Relaxed surfaces of Ti4Tc4Si7 (I4/mmm)

Miller indices refer to the conventional cell with roughly a = 13.0 Å, c = 5.2 Å. A slab's termination, or an adsorbate's site, needn't be the most stable one. Unless it was free, the lattice is the bulk crystal's, which may come from another functional.

A (100) slab (28 Si, 16 Tc and 16 Ti atoms), relaxed in r2SCAN with the first 26 atoms held:
60
Lattice="5.1016 0 0 0 13.0824 0 0 0 26.6031" pbc="T T F"
Si 2.551 6.541 10.992
Ti 2.551 0 11.436
Si 2.551 2.535 11.356
Si 2.551 10.547 11.356
Tc 1.275 4.552 11.902
Tc 3.826 4.552 11.902
Tc 1.275 8.531 11.902
Tc 3.826 8.531 11.902
Ti 0 1.73 12.161
Ti 0 11.352 12.161
Si 0 6.541 12.712
Si 1.273 0 13.891
Si 3.828 0 13.891
Ti 2.551 2.456 13.891
Si 0 3.642 13.891
Si 2.551 5.362 13.891
Si 2.551 7.72 13.891
Si 0 9.44 13.891
Ti 2.551 10.627 13.891
Si 0 6.541 15.07
Ti 0 1.73 15.622
Ti 0 11.352 15.622
Tc 1.275 4.552 15.881
Tc 3.826 4.552 15.881
Tc 1.275 8.531 15.881
Tc 3.826 8.531 15.881
Si 0 1.311 7.195
Si 0 11.771 7.195
Si 2.551 3.082 7.251
Si 2.551 10 7.251
Ti 0 4.099 7.473
Ti 0 8.983 7.473
Si 1.194 6.541 7.636
Si 3.908 6.541 7.636
Si 2.551 0 8.628
Ti 2.551 4.803 9.135
Ti 2.551 8.279 9.135
Tc 1.299 1.963 9.23
Tc 3.802 1.963 9.23
Tc 1.299 11.119 9.23
Tc 3.802 11.119 9.23
Si 0 3.908 9.949
Si 0 9.175 9.949
Ti 0 6.541 10.001
Si 0 0 10.195
Ti 2.551 0 16.222
Si 2.551 2.508 16.343
Si 2.551 10.575 16.343
Si 2.551 6.541 16.861
Si 0 0 17.616
Ti 0 6.541 17.671
Tc 1.246 2 18.253
Tc 3.855 2 18.253
Ti 2.551 4.403 18.287
Ti 2.551 8.68 18.287
Tc 1.246 11.082 18.253
Tc 3.855 11.082 18.253
Si 0 4.137 18.466
Si 0 8.945 18.466
Si 2.551 0 18.937

A (310) slab (42 Si, 24 Tc and 24 Ti atoms), relaxed in r2SCAN:
90
Lattice="5.1016 0 0 2.5508 20.685 0 0 0 26.8705" pbc="T T F"
Si 2.551 7.056 7.671
Si 5.102 18.27 7.735
Ti 5.102 11.516 7.796
Ti 2.551 13.721 7.824
Si 5.102 14.074 7.763
Si 2.551 11.092 8.099
Si 5.102 0.966 8.226
Ti 5.102 6.201 8.353
Si 2.551 18.066 8.391
Tc 1.258 8.93 8.656
Tc 3.844 8.93 8.656
Tc 3.86 16.037 8.674
Tc 6.344 16.037 8.674
Ti 2.551 1.754 8.819
Si 1.267 4.032 9.514
Si 3.835 4.032 9.514
Tc 3.827 19.903 9.511
Tc 6.377 19.903 9.511
Tc 3.85 12.908 9.93
Tc 6.354 12.908 9.93
Si 5.102 17.738 10.093
Ti 2.551 6.318 10.158
Si 5.102 10.655 10.155
Si 5.102 7.575 10.387
Si 2.551 14.95 10.375
Ti 5.102 1.899 10.621
Si 2.551 9.19 10.746
Si 2.551 0.708 11.075
Ti 2.551 17.388 11.165
Ti 5.102 15.504 11.295
Si 2.551 11.465 11.479
Ti 5.102 5.192 11.615
Si 2.551 19.916 11.666
Ti 2.551 3.281 11.809
Si 5.102 13.122 12.14
Si 5.102 9.975 12.375
Ti 5.102 18.811 12.387
Tc 1.284 7.839 12.503
Tc 3.817 7.839 12.503
Si 2.551 5.734 12.628
Ti 2.551 14.187 12.773
Si 5.102 2.953 12.923
Tc 1.261 0.775 13.166
Tc 3.84 0.775 13.166
Si 3.833 16.548 13.435
Si 6.37 16.548 13.435
Tc 3.812 11.636 13.704
Tc 6.391 11.636 13.704
Si 2.551 9.458 13.947
Ti 2.551 18.909 14.098
Si 5.102 6.677 14.242
Tc 1.266 4.572 14.367
Tc 3.835 4.572 14.367
Si 2.551 2.436 14.495
Ti 5.102 14.285 14.484
Si 5.102 19.974 14.73
Ti 5.102 9.13 15.062
Si 2.551 13.18 15.205
Ti 2.551 7.219 15.255
Si 5.102 0.946 15.392
Ti 5.102 17.592 15.575
Ti 2.551 15.708 15.706
Si 5.102 11.703 15.795
Si 5.102 3.221 16.125
Ti 2.551 10.512 16.25
Si 2.551 4.836 16.483
Si 2.551 18.146 16.496
Si 2.551 1.756 16.715
Ti 5.102 6.093 16.712
Si 5.102 15.358 16.778
Tc 3.85 20.188 16.94
Tc 6.354 20.188 16.94
Si 1.284 8.379 17.357
Si 3.818 8.379 17.357
Tc 3.827 13.193 17.359
Tc 6.377 13.193 17.359
Ti 5.102 10.657 18.051
Tc 1.293 3.481 18.214
Tc 3.808 3.481 18.214
Tc 3.86 17.059 18.196
Tc 6.344 17.059 18.196
Ti 2.551 6.21 18.518
Si 2.551 15.03 18.48
Si 2.551 11.445 18.644
Si 5.102 1.32 18.771
Ti 2.551 19.375 19.046
Ti 2.551 0.895 19.075
Si 5.102 14.826 19.136
Si 5.102 19.023 19.108
Si 5.102 5.355 19.199

A (211) slab (42 Si, 24 Tc and 24 Ti atoms), relaxed in r2SCAN with the first 30 atoms held:
90
Lattice="9.5959 0 0 -2.0342 11.832 0 0 0 25.6094" pbc="T T F"
Si 2.977 5.126 11.229
Si 8.24 7.496 11.195
Tc 0.729 6.216 11.259
Ti 2.359 0.406 11.391
Ti 7.244 2.603 11.361
Tc 4.12 2.95 11.675
Si 9.257 0.765 11.842
Si 5.079 9.391 11.953
Tc 2.764 10.416 12.012
Si 5.461 0.939 12.06
Ti 0.996 3.178 12.083
Si 2.299 7.963 12.111
Tc 6.154 7.149 12.428
Ti 7.562 9.919 12.408
Si 5.757 4.653 12.586
Si 0.449 10.245 13.023
Ti 8.24 4.98 13.201
Tc 0.051 7.749 13.181
Si 2.778 2.127 13.55
Si 3.907 6.935 13.498
Ti 5.21 11.72 13.526
Tc 3.442 4.483 13.598
Si 1.127 5.507 13.657
Si 8.578 2.301 13.767
Tc 4.12 0.117 13.934
Ti 0.996 0.463 14.248
Ti 5.881 2.661 14.219
Si 7.562 7.403 14.414
Tc 5.476 8.682 14.351
Si 3.229 9.772 14.381
Si 4.266 0.408 7.127
Si 0.488 3.196 7.218
Tc 2.611 2.187 7.489
Si 4.638 8.77 7.665
Si 6.645 5.685 7.837
Ti 6.475 11.083 7.84
Ti 1.895 9.301 7.904
Tc 4.133 11.095 8.067
Si 3.738 4.129 8.168
Si -0.971 9.372 8.184
Tc 8.154 3.882 8.392
Tc 4.463 6.485 8.436
Si 7.166 1.604 8.618
Ti 0.137 11.816 8.559
Ti -0.597 6.612 8.931
Tc 1.52 4.571 9.056
Si 5.876 3.708 9.259
Si 1.968 7.077 9.293
Tc 4.829 1.555 9.532
Ti 0.046 1.771 9.504
Ti 6.407 8.574 9.649
Si 2.26 11.059 9.763
Si 2.501 2.47 9.869
Tc 3.472 8.92 9.933
Si -1.765 10.911 10.029
Tc 6.78 5.63 10.369
Si -0.621 4.368 10.522
Ti 0.412 9.261 10.493
Ti 5.131 11.492 10.492
Si 4.505 6.806 10.742
Si 1.7 8.092 14.868
Ti 1.074 3.406 15.118
Ti 5.793 5.637 15.117
Si 6.827 10.53 15.088
Tc -0.574 9.268 15.24
Si 7.97 3.987 15.581
Si 5.739 0.597 15.741
Tc 2.734 5.979 15.676
Si 3.946 3.84 15.847
Ti -0.201 6.325 15.961
Ti 8.193 1.296 16.105
Tc 3.41 1.511 16.078
Si 4.237 7.821 16.317
Si 0.329 11.19 16.351
Tc 4.685 10.327 16.554
Ti 6.803 8.287 16.679
Si 1.074 1.463 16.992
Ti 6.069 3.083 17.051
Tc 1.743 8.413 17.173
Tc 7.647 11.016 17.217
Si 7.177 5.526 17.426
Si 2.467 10.769 17.442
Tc 2.073 3.804 17.543
Ti 4.311 5.597 17.705
Ti -0.269 3.816 17.77
Si -0.439 9.214 17.773
Si 1.568 6.129 17.945
Tc 5.629 0.88 18.121
Si 5.718 11.702 18.392
Si 3.974 2.658 18.482

A (101) slab (42 Si, 24 Tc and 24 Ti atoms), relaxed in r2SCAN with the first 35 atoms held:
90
Lattice="9.5959 0 0 0.6781 9.5719 0 0 0 28.8269" pbc="T T F"
Si 9.935 9.256 11.834
Si 2.483 2.313 11.971
Si 9.596 5.475 12.103
Ti 7.922 7.381 12.132
Si 6.139 9.185 12.103
Tc 7.51 4.278 12.559
Tc 4.798 7.189 12.559
Ti 7.244 1.165 13.024
Si 5.263 3.291 13.024
Si 3.655 5.017 13.024
Ti 1.674 7.144 13.024
Tc 4.12 1.119 13.49
Tc 1.407 4.03 13.49
Ti 0.996 0.928 13.916
Si 8.918 2.833 13.945
Si 3.456 8.695 13.945
Si 6.435 5.995 14.077
Si 9.256 8.624 14.214
Ti 8.918 5.943 14.772
Ti 6.559 8.476 14.772
Tc 6.832 3.646 14.935
Tc 4.12 6.558 14.935
Si 2.977 2.774 14.972
Si 5.757 1.402 15.401
Si 1.805 5.643 15.401
Si 4.585 4.271 15.829
Tc 3.442 0.487 15.866
Tc 0.729 3.399 15.866
Ti 8.24 1.102 16.029
Ti 1.681 8.141 16.029
Si 8.579 7.993 16.587
Si 1.127 1.05 16.724
Si 8.24 4.212 16.856
Ti 6.566 6.117 16.885
Si 4.783 7.922 16.856
Si 7.077 0.865 7.059
Si 1.363 6.998 7.059
Ti 9.26 8.627 7.762
Tc 9.115 5.734 7.936
Tc 6.364 8.687 7.936
Si 6.656 4.505 8.241
Si 4.964 6.321 8.241
Ti 8.443 2.407 8.527
Ti 2.997 8.252 8.527
Tc 5.776 2.16 8.569
Tc 2.562 5.609 8.569
Si 4.108 0.441 9.105
Si 0.73 4.066 9.105
Ti 2.3 2.143 9.378
Si 7.733 7.205 9.355
Si 0.369 0.344 9.477
Si 4.317 4.022 9.711
Ti 7.176 0.159 10.048
Ti 0.665 7.147 10.048
Tc 8.221 4.894 10.186
Tc 5.463 7.855 10.186
Si 7.033 2.677 10.692
Si 3.167 6.826 10.692
Si 5.912 5.508 10.849
Tc 4.781 1.77 11.071
Tc 2.103 4.644 11.071
Ti 9.568 2.367 11.328
Ti 3.038 9.377 11.328
Tc 6.076 3.07 17.352
Tc 3.491 5.844 17.352
Ti 9.915 5.884 17.743
Ti 6.57 9.475 17.743
Si 3.948 2.021 18.038
Si 2.295 3.795 18.038
Tc 9.683 2.768 18.257
Tc 3.445 9.463 18.257
Ti 9.903 9.226 18.513
Si 7.539 1.615 18.609
Si 2.144 7.406 18.609
Si 7.904 7.364 18.826
Si 5.057 4.711 19.091
Ti 7.619 4.736 19.463
Ti 5.262 7.265 19.463
Tc 5.617 2.333 19.871
Tc 2.724 5.438 19.871
Si 4.422 0.205 20.148
Si 0.516 4.396 20.148
Si 1.554 1.448 20.212
Si 3.322 3.095 20.339
Tc 8.801 2.186 20.483
Ti 9.881 7.024 20.506
Tc 2.802 8.625 20.483
Ti 7.705 9.36 20.506
Si 7.339 6.838 21.042
Si 10.182 9.487 21.2

A (312) slab (70 Si, 40 Tc and 40 Ti atoms), relaxed in r2SCAN with the first 46 atoms held:
150
Lattice="9.5959 0 0 -2.7122 20.9534 0 0 0 24.8409" pbc="T T F"
Tc 0.729 6.042 10.674
Si 0.449 14.227 10.73
Tc -0.627 16.518 10.674
Si 8.24 7.311 10.847
Ti 5.203 11.326 10.76
Si 3.229 15.66 10.836
Ti 0.996 2.904 10.927
Si -0.229 19.001 10.977
Si 5.757 4.261 11.693
Ti 4.532 20.358 11.742
Si 2.299 7.602 11.833
Si 6.884 15.951 11.823
Si 5.079 9.036 11.939
Ti 0.325 11.936 11.909
Tc 6.154 6.744 11.995
Tc 4.798 17.221 11.995
Si 2.778 1.602 12.176
Tc 2.764 10.031 12.185
Si 2.551 18.287 12.225
Tc 1.408 20.508 12.185
Ti 5.21 14.102 12.283
Si 8.578 1.732 12.422
Ti 8.24 4.469 12.357
Si 7.223 12.207 12.419
Ti 7.562 9.47 12.484
Si 0.943 16.606 12.616
Ti -1.716 20.791 12.557
Tc 3.442 3.908 12.656
Si 3.427 12.338 12.664
Tc 2.086 14.385 12.656
Tc 0.051 7.196 12.846
Tc -1.305 17.673 12.846
Ti 5.881 2.003 12.932
Si 1.127 4.904 12.902
Si 3.907 6.338 13.008
Si 6.206 18.942 13.018
Si 0.449 9.678 13.148
Ti -1.038 14.535 13.099
Ti 5.21 11.036 13.914
Si 3.723 15.892 13.864
Si 7.562 6.629 13.994
Si 0.265 19.233 14.005
Ti 1.003 2.614 14.08
Si 3.045 20.667 14.111
Tc 5.476 7.898 14.166
Tc 4.12 18.375 14.166
Si 4.317 15.652 7.314
Si -1.261 13.389 7.43
Si 2.272 19.869 7.392
Si 7.002 2.081 7.544
Si 6.368 6.591 7.563
Tc 7.701 4.431 7.727
Ti 5.624 18.049 7.709
Si 3.577 5.309 7.763
Tc 4.186 7.669 7.829
Tc 6.511 14.811 7.827
Ti 2.048 9.834 7.895
Tc 3.215 17.687 7.933
Si 4.719 10.065 8.089
Si -0.925 9.834 8.228
Ti 6.624 11.744 8.226
Tc 3.39 12.101 8.228
Si 2.106 14.246 8.181
Si -2.408 20.335 8.22
Tc 4.859 1.177 8.3
Ti -0.082 2.149 8.257
Si 5.325 3.726 8.314
Tc 1.272 4.731 8.334
Ti -0.721 6.846 8.428
Ti -0.042 18.676 8.436
Tc -0.112 15.2 8.488
Si 2.535 2.607 8.578
Si 1.837 7.233 8.562
Si -1.955 16.79 8.585
Ti 4.545 20.692 8.74
Ti 0.31 12.132 8.887
Ti 6.542 8.705 9.448
Si 5.074 13.606 9.403
Si 1.594 16.908 9.632
Si 8.916 4.327 9.718
Ti 2.29 0.35 9.828
Tc 6.774 5.539 9.817
Tc 5.451 16.137 9.766
Si 4.281 18.404 9.927
Tc 1.982 19.409 9.859
Si 4.549 6.607 9.99
Tc 3.469 8.859 9.981
Si 2.214 11.008 10.098
Ti 7.244 2.46 10.215
Si 2.882 4.881 10.232
Ti 7.562 13.795 10.191
Si 9.251 0.54 10.317
Si 7.956 10.962 10.302
Ti 0.418 9.135 10.407
Tc 2.805 13.301 10.412
Ti 6.841 18.781 10.39
Si 5.427 0.704 10.519
Tc 4.149 2.768 10.473
Si 0.779 13.235 14.322
Tc 3.401 0.639 14.429
Ti 5.788 4.805 14.433
Tc 2.056 11.172 14.368
Si 7.846 2.978 14.539
Si 6.551 13.4 14.524
Ti 6.248 16.113 14.451
Ti 8.239 0.145 14.65
Si 3.324 9.059 14.608
Ti -1.038 11.479 14.626
Si 3.992 2.931 14.743
Tc 2.737 5.081 14.86
Si 1.657 7.333 14.851
Si -0.788 16.489 14.914
Tc -0.568 8.401 15.024
Ti 3.915 13.59 15.012
Tc 1.511 15.484 14.982
Si 6.885 9.613 15.123
Tc -1.958 18.757 15.075
Si 1.899 17.985 15.209
Si 1.131 0.334 15.438
Ti -0.336 5.234 15.392
Ti 5.896 1.808 15.954
Ti -1.052 14.201 16.1
Si 4.369 6.707 16.279
Si 3.671 11.333 16.263
Si 5.449 18.103 16.256
Ti 6.926 7.093 16.412
Ti 3.536 16.218 16.405
Tc 3.606 19.693 16.353
Tc 4.934 9.209 16.506
Si 0.881 10.214 16.527
Tc 1.346 12.762 16.541
Tc 2.816 1.839 16.613
Ti 9.177 2.196 16.615
Si 7.131 4.106 16.612
Ti 6.288 11.791 16.584
Si 5.901 14.558 16.621
Si 1.387 20.647 16.66
Si 1.486 3.875 16.752
Ti 4.158 4.105 16.946
Tc 0.278 17.206 16.908
Tc 2.02 6.271 17.012
Tc 6.578 20.082 17.014
Si 2.629 8.631 17.078
Tc 8.101 9.509 17.114
Ti -2.131 16.844 17.131
Si -0.162 7.349 17.278
Si -0.797 11.859 17.297
Si 7.466 0.551 17.41
Si 1.221 15.024 17.449
Si -0.824 19.241 17.527

A (301) slab (56 Si, 32 Tc and 32 Ti atoms), relaxed in r2SCAN with the first 42 atoms held:
120
Lattice="12.0056 0 0 4.8777 10.97 0 0 0 27.7501" pbc="T T F"
Si 12.82 8.33 11.492
Tc 12.589 2.751 11.639
Si 5.832 3.79 11.561
Tc 7.629 10.385 11.639
Ti 15.517 8.019 11.98
Ti 13.631 10.921 11.98
Si 4.206 1.327 12.322
Si 2.921 3.305 12.322
Ti 13.343 5.742 12.322
Ti 10.668 9.86 12.322
Ti 10.38 4.681 12.664
Ti 8.494 7.583 12.664
Tc 6.545 1.88 13.006
Tc 4.377 5.217 13.006
Si 1.296 0.842 13.083
Si 11.191 7.272 13.152
Tc 10.963 1.695 13.296
Tc 6.003 9.328 13.296
Si 15.616 10.147 13.434
Si 8.754 2.664 13.71
Si 5.991 6.916 13.71
Ti 7.416 4.819 13.77
Si 12.364 3.69 13.98
Si 8.395 9.799 13.98
Si 14.768 6.572 14.249
Ti 13.343 8.67 14.189
Si 12.006 10.824 14.249
Si 5.143 3.342 14.526
Tc 4.919 0.823 14.663
Tc 2.751 4.16 14.663
Si 9.568 6.217 14.807
Si 2.581 1.677 14.876
Tc 9.337 0.639 14.953
Tc 4.377 8.272 14.953
Ti 12.265 5.906 15.295
Ti 10.38 8.808 15.295
Si 11.675 1.192 15.637
Ti 10.092 3.629 15.637
Ti 7.416 7.747 15.637
Si 5.832 10.184 15.637
Ti 7.128 2.568 15.979
Ti 5.242 5.47 15.979
Si 10.039 3.322 7.51
Si 7.114 7.823 7.51
Si 13.705 4.517 7.858
Si 9.696 10.687 7.858
Tc 11.433 5.361 7.952
Si 11.821 7.681 7.953
Tc 9.544 8.269 7.952
Ti 3.176 2.063 8.073
Tc 6.511 1.518 8.426
Tc 4.032 5.332 8.426
Si 16.391 10.65 8.43
Si 9.011 5.855 8.491
Si 7.878 3.538 8.615
Si 6.433 5.761 8.615
Ti 12.028 2.301 8.82
Ti 6.99 10.055 8.82
Ti 9.159 1.126 9.016
Ti 4.75 7.911 9.016
Si 5.118 3.325 9.349
Ti 13.749 6.862 9.404
Ti 11.856 9.775 9.404
Si 14.579 9.473 9.718
Tc 4.332 0.925 9.923
Tc 2.605 3.582 9.923
Tc 10.014 4.055 9.899
Tc 7.774 7.503 9.899
Si 12.349 4.765 10.125
Si 9.372 9.348 10.125
Si 1.885 1.225 10.274
Ti 10.71 6.959 10.448
Si 6.783 0.983 10.697
Si 3.654 5.799 10.697
Si 10.337 1.965 11.031
Si 5.995 8.647 11.031
Ti 16.575 10.77 11.034
Si 8.458 5.496 11.184
Tc 8.146 2.982 11.308
Tc 6.034 6.232 11.308
Tc 13.114 3.078 16.299
Si 7.929 5.152 16.335
Tc 8.14 10.733 16.299
Si 14.934 9.704 16.549
Tc 14.761 7.211 16.616
Tc 12.586 10.558 16.616
Si 12.44 8.083 16.806
Ti 4.106 2.668 16.91
Si 5.486 0.325 17.065
Si 2.525 4.881 17.065
Si 9.101 1.573 17.307
Si 5.135 7.677 17.307
Ti 10.045 6.527 17.383
Si 11.614 4.548 17.498
Si 8.874 8.765 17.498
Si 1.863 1.211 17.771
Tc 11.465 2.169 18.115
Si 6.201 4.029 18.12
Tc 6.64 9.595 18.115
Ti 8.954 3.897 18.383
Ti 7.199 6.599 18.383
Tc 12.989 6.349 18.516
Tc 11.079 9.289 18.516
Ti 6.818 1.582 18.782
Ti 4.216 5.587 18.782
Si 15.602 10.137 18.877
Ti 3.911 0.163 19.109
Ti 1.738 3.508 19.109
Si 14.896 7.783 19.077
Si 13.164 10.449 19.077
Si 4.466 2.902 19.487
Tc 9.821 1.363 19.649
Tc 5.235 8.421 19.649
Tc 11.113 4.684 19.752
Tc 8.795 8.251 19.752
Ti 0.724 0.47 19.904
Si 11.096 7.21 19.89
Si 9.06 5.887 20.008
Si 11.769 2.625 20.702
Si 7.18 9.687 20.702

A (210) slab (56 Si, 32 Tc and 32 Ti atoms), relaxed in r2SCAN with the first 57 atoms held:
120
Lattice="5.1016 0 0 0 29.253 0 0 0 28.5575" pbc="T T F"
Si 0 13.33 11.572
Tc 1.275 15.516 11.648
Tc 3.826 15.516 11.648
Si 1.277 20.477 11.904
Si 3.824 20.477 11.904
Tc 1.275 25.438 12.16
Tc 3.826 25.438 12.16
Si 0 27.624 12.237
Si 2.551 1.134 12.38
Si 2.551 6.905 12.432
Ti 0 10.927 12.508
Ti 2.551 12.799 12.633
Ti 2.551 18.156 12.678
Tc 1.275 3.181 12.794
Tc 3.826 3.181 12.794
Si 0 5.323 12.959
Si 0 17.076 13.038
Ti 0 22.673 13.002
Si 0 8.443 13.201
Si 2.551 23.735 13.533
Ti 2.551 9.505 13.731
Si 2.551 15.103 13.696
Si 2.551 26.855 13.775
Tc 1.275 28.997 13.94
Tc 3.826 28.997 13.94
Ti 0 14.023 14.056
Ti 0 19.379 14.101
Ti 2.551 21.251 14.226
Si 0 25.273 14.302
Si 0 1.791 14.353
Si 2.551 4.554 14.497
Tc 1.275 6.74 14.574
Tc 3.826 6.74 14.574
Si 1.273 11.701 14.83
Si 3.828 11.701 14.83
Tc 1.275 16.662 15.086
Tc 3.826 16.662 15.086
Si 2.551 18.848 15.162
Si 0 21.611 15.306
Ti 2.551 2.151 15.433
Si 0 27.383 15.357
Ti 0 4.023 15.559
Ti 0 9.38 15.603
Tc 1.275 23.658 15.719
Tc 3.826 23.658 15.719
Ti 2.551 13.898 15.928
Si 2.551 25.8 15.884
Si 2.551 8.3 15.963
Si 2.551 28.921 16.126
Si 0 14.959 16.458
Si 0 6.327 16.621
Ti 0 0.729 16.657
Si 0 18.079 16.7
Tc 1.275 20.221 16.865
Tc 3.826 20.221 16.865
Ti 2.551 5.247 16.981
Ti 2.551 10.603 17.026
Si 0 25.881 7.385
Si 2.551 3.2 7.783
Ti 2.551 26.845 8.019
Ti 0 2.253 8.365
Ti 0 7.439 8.615
Tc 1.27 24.13 8.58
Tc 3.832 24.13 8.58
Si 2.551 21.985 8.653
Si 2.551 7.031 8.914
Ti 2.551 9.62 8.932
Si 0 9.969 8.912
Tc 1.265 4.83 9.149
Tc 3.837 4.83 9.149
Si 1.277 29.127 9.076
Si 3.825 29.127 9.076
Ti 2.551 19.719 9.809
Ti 0 21.606 9.751
Ti 0 26.848 9.799
Tc 1.234 11.843 10.012
Tc 3.867 11.843 10.012
Ti 2.551 2.041 10.076
Si 2.551 25.567 10.093
Si 2.551 13.909 10.216
Si 2.551 17.244 10.282
Si 0 3.249 10.636
Si 0 23.955 10.664
Si 0 6.306 10.868
Ti 0 18.317 10.891
Tc 1.26 8.525 10.976
Tc 3.841 8.525 10.976
Ti 2.551 22.816 11.146
Ti 2.551 28.047 11.228
Ti 0 0.74 11.343
Si 2.551 4.793 11.282
Si 2.551 10.544 11.504
Ti 0 12.426 17.131
Si 2.551 16.463 17.302
Si 2.551 22.233 17.624
Tc 1.279 27.305 17.553
Tc 3.822 27.305 17.553
Si 1.295 2.873 17.684
Si 3.807 2.873 17.684
Ti 0 22.534 17.825
Si 0 25.113 17.807
Si 0 9.98 17.976
Ti 2.551 24.709 18.131
Tc 1.288 7.765 18.152
Tc 3.814 7.765 18.152
Si 2.551 18.657 18.212
Si 2.551 12.727 18.336
Ti 2.551 0.549 18.419
Tc 1.301 14.772 18.567
Tc 3.801 14.772 18.567
Ti 0 4.946 18.688
Si 0 16.802 18.659
Si 0 28.868 18.994
Si 2.551 5.893 19.42
Si 2.551 9.142 19.703
Tc 1.282 11.15 19.698
Tc 3.819 11.15 19.698
Si 0 13.168 19.821
Si 0 6.793 20.336
Si 0 9.075 20.313

A (001) slab (56 Si, 32 Tc and 32 Ti atoms), relaxed in r2SCAN with the first 50 atoms held:
120
Lattice="13.0824 0 0 0 13.0824 0 0 0 24.9032" pbc="T T F"
Ti 2.456 0 11.176
Si 5.362 0 11.176
Si 7.72 0 11.176
Ti 10.627 0 11.176
Ti 0 2.456 11.176
Si 2.535 2.535 11.176
Si 10.547 2.535 11.176
Si 6.541 2.899 11.176
Ti 4.811 4.811 11.176
Ti 8.272 4.811 11.176
Si 0 5.362 11.176
Si 2.899 6.541 11.176
Si 10.184 6.541 11.176
Si 0 7.72 11.176
Ti 4.811 8.272 11.176
Ti 8.272 8.272 11.176
Si 6.541 10.184 11.176
Si 2.535 10.547 11.176
Si 10.547 10.547 11.176
Ti 0 10.627 11.176
Si 6.541 6.541 12.45
Si 0 0 12.454
Tc 4.552 1.99 12.452
Tc 8.531 1.99 12.452
Tc 1.99 4.552 12.452
Tc 11.093 4.552 12.452
Tc 1.99 8.531 12.452
Tc 11.093 8.531 12.452
Tc 4.552 11.093 12.452
Tc 8.531 11.093 12.452
Si 3.642 0 13.727
Si 9.44 0 13.727
Si 6.541 1.179 13.727
Ti 1.73 1.73 13.727
Ti 11.352 1.73 13.727
Si 0 3.642 13.727
Si 4.006 4.006 13.727
Si 9.077 4.006 13.727
Ti 6.541 4.086 13.727
Si 1.179 6.541 13.727
Ti 4.086 6.541 13.727
Ti 8.997 6.541 13.727
Si 11.903 6.541 13.727
Ti 6.541 8.997 13.727
Si 4.006 9.077 13.727
Si 9.077 9.077 13.727
Si 0 9.44 13.727
Ti 1.73 11.352 13.727
Ti 11.352 11.352 13.727
Si 6.541 11.903 13.727
Tc 4.36 1.895 7.526
Tc 8.722 1.895 7.526
Tc 1.914 4.613 7.558
Tc 11.169 4.613 7.558
Si 0 13.04 7.641
Si 6.541 1.064 8.108
Si 4.062 4.088 8.321
Si 9.02 4.088 8.321
Si 4.074 9.033 8.396
Si 9.009 9.033 8.396
Si 0 3.51 8.562
Si 1.255 6.667 8.601
Si 11.827 6.667 8.601
Ti 1.75 1.586 8.733
Ti 11.332 1.586 8.733
Si 3.697 12.958 8.731
Si 9.385 12.958 8.731
Ti 1.608 11.355 8.813
Ti 11.474 11.355 8.813
Ti 6.541 4.014 8.854
Ti 4.086 6.577 8.86
Ti 8.996 6.577 8.86
Ti 6.541 8.949 8.871
Si 0 9.317 8.867
Si 6.541 11.92 9.019
Tc 2.144 8.611 9.749
Tc 10.938 8.611 9.749
Si 6.541 6.513 9.847
Tc 4.477 10.93 9.769
Tc 8.605 10.93 9.769
Tc 4.539 2.015 9.854
Tc 8.543 2.015 9.854
Tc 1.996 4.545 9.863
Tc 11.086 4.545 9.863
Si 0 13.081 10.006
Si 6.541 6.539 14.898
Tc 2.002 8.556 15.049
Tc 11.081 8.556 15.049
Tc 4.545 11.087 15.04
Tc 8.537 11.087 15.04
Tc 2.064 4.389 15.134
Tc 11.019 4.389 15.134
Si 0 13.054 15.056
Tc 4.397 2.07 15.154
Tc 8.685 2.07 15.154
Si 0 5.379 15.885
Ti 2.455 0.036 16.043
Ti 10.628 0.036 16.043
Ti 0 2.408 16.032
Si 6.541 2.776 16.037
Ti 0 10.556 16.049
Ti 4.933 4.813 16.09
Ti 8.15 4.813 16.09
Si 2.844 6.417 16.173
Si 10.238 6.417 16.173
Ti 4.791 8.127 16.17
Ti 8.291 8.127 16.17
Si 5.286 0.126 16.302
Si 7.797 0.126 16.302
Si 6.541 10.051 16.341
Si 2.468 2.492 16.507
Si 10.615 2.492 16.507
Si 2.479 10.629 16.582
Si 10.603 10.629 16.582
Si 0 7.605 16.795
Si 6.541 6.498 17.262
Tc 4.627 11.154 17.346
Tc 8.455 11.154 17.346
Tc 2.181 8.437 17.377
Tc 10.901 8.437 17.377
